Relaxed surfaces of HfTaC2 (P4/mmm)

Miller indices refer to the conventional cell with roughly a = 3.2 Å, c = 4.5 Å. A slab's termination, or an adsorbate's site, needn't be the most stable one. Unless it was free, the lattice is the bulk crystal's, which may come from another functional.

A (110) slab (8 C, 4 Hf and 4 Ta atoms), relaxed in r2SCAN:
16
Lattice="4.5292 0 0 0 4.5485 0 0 0 21.8228" pbc="T T F"
Hf 0 0 7.541
C 2.265 0 7.512
C 0 2.274 7.475
Ta 2.265 2.274 7.671
C 0 0 9.726
C 2.265 2.274 9.731
Ta 2.265 0 9.832
Hf 0 2.274 9.809
Hf 0 0 12.014
Ta 2.265 2.274 11.991
C 2.265 0 12.091
C 0 2.274 12.096
Ta 2.265 0 14.151
C 0 0 14.348
Hf 0 2.274 14.282
C 2.265 2.274 14.311

A (110) slab with H added as an adsorbate (16 C, 1 H, 8 Hf and 8 Ta atoms), relaxed in r2SCAN with the first 16 atoms held:
33
Lattice="4.5292 4.5485 0 -4.5292 4.5485 0 0 0 21.8228" pbc="T T F"
C 0 2.274 6.225
C 0 6.823 6.225
Hf 0 0 6.291
C -2.265 4.549 6.262
Hf 0 4.549 6.291
C 2.265 4.549 6.262
Ta -2.265 2.274 6.421
Ta 2.265 2.274 6.421
C 0 0 8.476
C -2.265 2.274 8.481
C 2.265 2.274 8.481
C 0 4.549 8.476
Hf 0 2.274 8.559
Ta -2.265 4.549 8.582
Ta 2.265 4.549 8.582
Hf 0 6.823 8.559
Ta -2.265 2.32 10.763
Hf -4.513 4.549 10.782
C -2.264 4.548 10.824
Hf -0.016 4.549 10.782
C 2.264 4.549 10.828
Ta -2.265 6.777 10.762
C 0 2.274 10.851
C 0 6.823 10.851
Ta 2.264 4.549 12.883
Hf 0 2.274 13.061
C 2.265 2.288 13.056
Ta -2.265 4.548 13.068
C 0.027 4.548 13.095
C 4.504 4.548 13.096
Hf 0 6.822 13.061
C 2.265 6.807 13.054
H -2.261 4.547 14.884

A (110) slab with H added as an adsorbate (16 C, 1 H, 8 Hf and 8 Ta atoms), relaxed in r2SCAN with the first 16 atoms held:
33
Lattice="4.5292 4.5485 0 -4.5292 4.5485 0 0 0 21.8228" pbc="T T F"
C 0 2.274 6.225
C 0 6.823 6.225
Hf 0 0 6.291
C -2.265 4.549 6.262
Hf 0 4.549 6.291
C 2.265 4.549 6.262
Ta -2.265 2.274 6.421
Ta 2.265 2.274 6.421
C 0 0 8.476
C -2.265 2.274 8.481
C 2.265 2.274 8.481
C 0 4.549 8.476
Hf 0 2.274 8.559
Ta -2.265 4.549 8.582
Ta 2.265 4.549 8.582
Hf 0 6.823 8.559
Hf 0 4.548 10.739
Ta -2.263 6.822 10.732
Ta 2.263 6.822 10.732
Hf 0 -0.001 10.767
C 0 2.263 10.846
C -2.262 4.548 10.836
C 2.262 4.548 10.836
C 0 6.832 10.848
Ta -2.195 4.547 12.884
Ta 2.195 4.547 12.884
Hf 0 2.29 12.995
Hf 0 6.802 12.999
C 0 4.544 13.104
C -2.264 6.816 13.073
C 2.264 6.816 13.073
C 0 9.093 13.173
H 0 0.068 14.291
